Relaxed structures: In0.5Ga0.5As/Zn0.125Mg0.875S0.0625Se0.9375 on In0.5Ga0.5As(110)

Each layer is strained to the substrate's lattice, and an alloy is one quasirandom cell.

Bulk Zn0.125Mg0.875S0.0625Se0.9375, strained in its (110) plane (14 Mg, 1 S, 15 Se and 2 Zn atoms), relaxed in r2SCAN+rVV10:
32
Lattice="8.3 0 0 0 11.738 0 0 0 8.3252" pbc="T T T"
Se 6.292 4.456 1.043
Zn 0.023 5.876 1.021
Mg 4.142 5.889 1.039
Se 2.057 10.236 0.996
Mg 4.143 11.716 1.031
Mg 0.005 0.04 1.097
Se 2.021 4.43 1.053
Se 6.241 10.284 1.053
S 0.004 1.452 3.124
Se 4.151 1.465 3.115
Mg 2.01 2.886 3.112
Mg 6.297 2.906 3.112
Se 0.002 7.28 3.054
Se 4.151 7.345 3.124
Mg 2.061 8.793 3.118
Mg 6.241 8.792 3.116
Mg 0.006 0.036 5.151
Se 2.071 4.383 5.185
Se 6.229 4.409 5.194
Mg 0.014 5.888 5.207
Mg 4.136 5.886 5.206
Se 6.248 10.265 5.197
Mg 4.143 11.711 5.207
Se 2.05 10.214 5.263
Se 0 1.457 7.286
Se 4.152 1.474 7.286
Mg 2.067 2.948 7.289
Mg 6.234 2.952 7.289
Se 0.05 7.335 7.343
Se 4.083 7.395 7.286
Zn 2.045 8.799 7.308
Mg 6.231 8.809 7.298

A superlattice of the two layers (32 As, 16 Ga, 16 In, 28 Mg, 2 S, 30 Se and 4 Zn atoms), relaxed in r2SCAN:
128
Lattice="8.3 0 0 0 11.738 0 0 0 33.2414" pbc="T T T"
As 2.074 4.409 0.943
As 6.223 4.374 0.94
As 2.17 10.265 0.91
In 4.162 5.918 1.14
In 8.286 5.923 1.092
As 6.111 10.216 1.089
In 8.281 11.664 1.143
Ga 4.152 11.655 1.154
In 2.11 3.014 3.136
As 8.189 7.557 3.117
As 4.135 1.354 3.154
In 6.18 2.997 3.158
In 2.103 8.953 3.178
Ga 6.185 8.965 3.197
As 0.002 1.474 3.251
As 4.252 7.449 3.262
As 2.181 4.619 5.202
In 8.26 6.019 5.233
As 6.22 10.368 5.242
Ga 4.175 0.044 5.252
Ga 8.258 0.065 5.254
As 6.113 4.493 5.327
Ga 4.187 6.022 5.261
As 2.065 10.475 5.324
As 8.192 1.569 7.19
In 2.106 2.989 7.244
As 4.15 7.542 7.197
As 4.248 1.457 7.286
Ga 6.182 2.978 7.262
As 0.001 7.646 7.283
Ga 6.195 8.949 7.273
Ga 2.105 8.965 7.261
Ga 4.185 0.027 9.316
In 8.27 0.052 9.341
As 6.221 4.373 9.273
In 4.183 6.007 9.339
In 8.257 6.014 9.332
As 2.178 10.365 9.27
As 2.068 4.49 9.373
As 6.125 10.266 9.369
As 4.15 1.314 11.426
As 8.194 7.556 11.442
In 2.122 2.969 11.488
In 6.187 2.958 11.486
As 4.258 7.439 11.546
Ga 6.189 8.947 11.472
In 2.111 8.958 11.493
As 0.007 1.437 11.572
As 2.189 4.647 13.499
As 6.231 10.353 13.522
Ga 4.184 0.048 13.551
Ga 8.265 0.061 13.597
As 6.125 4.525 13.602
In 8.271 6.033 13.558
Ga 4.194 6.062 13.576
As 2.068 10.456 13.666
As 4.254 1.49 15.536
In 2.079 2.937 15.451
Ga 6.217 2.943 15.459
Ga 2.081 8.839 15.52
Ga 6.221 8.822 15.467
As 8.191 1.512 15.564
As 4.152 7.469 15.582
As 0 7.502 15.711
Se 6.297 4.34 17.555
Mg 4.161 5.819 17.588
Zn 8.276 5.901 17.557
Se 2.065 10.216 17.628
Se 6.229 10.186 17.578
Mg 4.164 11.69 17.602
Mg 8.279 0.004 17.666
Se 1.989 4.422 17.678
Se 4.143 1.402 19.704
S 8.298 1.367 19.715
Mg 1.991 2.808 19.686
Mg 6.301 2.811 19.655
Se 4.148 7.238 19.705
Se 8.286 7.192 19.679
Mg 2.057 8.68 19.7
Mg 6.229 8.687 19.662
Se 6.228 4.312 21.735
Se 6.237 10.188 21.732
Mg 0.008 11.683 21.725
Se 2.067 4.293 21.76
Mg 0.01 5.784 21.801
Mg 4.136 5.782 21.785
Se 2.054 10.133 21.819
Mg 4.135 11.639 21.788
Se -0.001 1.373 23.844
Mg 6.241 2.872 23.836
Se 4.096 7.308 23.846
Mg 6.238 8.734 23.842
Se 4.153 1.398 23.865
Mg 2.061 2.862 23.856
Se 0.051 7.26 23.902
Zn 2.054 8.715 23.858
Se 2.02 4.352 25.926
Se 6.294 4.373 25.905
Zn 0.022 5.801 25.897
Mg 4.145 5.796 25.914
Se 2.066 10.153 25.868
Se 6.241 10.201 25.926
Mg 4.144 11.641 25.933
Mg 0.013 11.686 25.964
Se 0.007 7.186 27.935
S 0.009 1.371 27.974
Se 4.153 1.394 28.018
Mg 2.006 2.804 27.97
Mg 6.307 2.816 27.96
Se 4.159 7.234 28.009
Mg 2.073 8.683 27.965
Mg 6.242 8.691 27.978
Se 6.249 10.2 30.037
Mg 0.02 11.679 29.982
Se 2.076 4.259 30.06
Se 6.24 4.295 30.051
Mg 0.026 5.776 30.073
Mg 4.14 5.753 30.082
Se 2.068 10.153 30.063
Mg 4.146 11.628 30.107
Se 8.299 1.369 32.114
Mg 6.215 2.835 32.141
Se 4.097 7.345 32.106
Se 0.076 7.39 32.088
Mg 2.097 2.829 32.172
Zn 2.105 8.838 32.177
Mg 6.219 8.79 32.17
Se 4.165 1.296 32.279
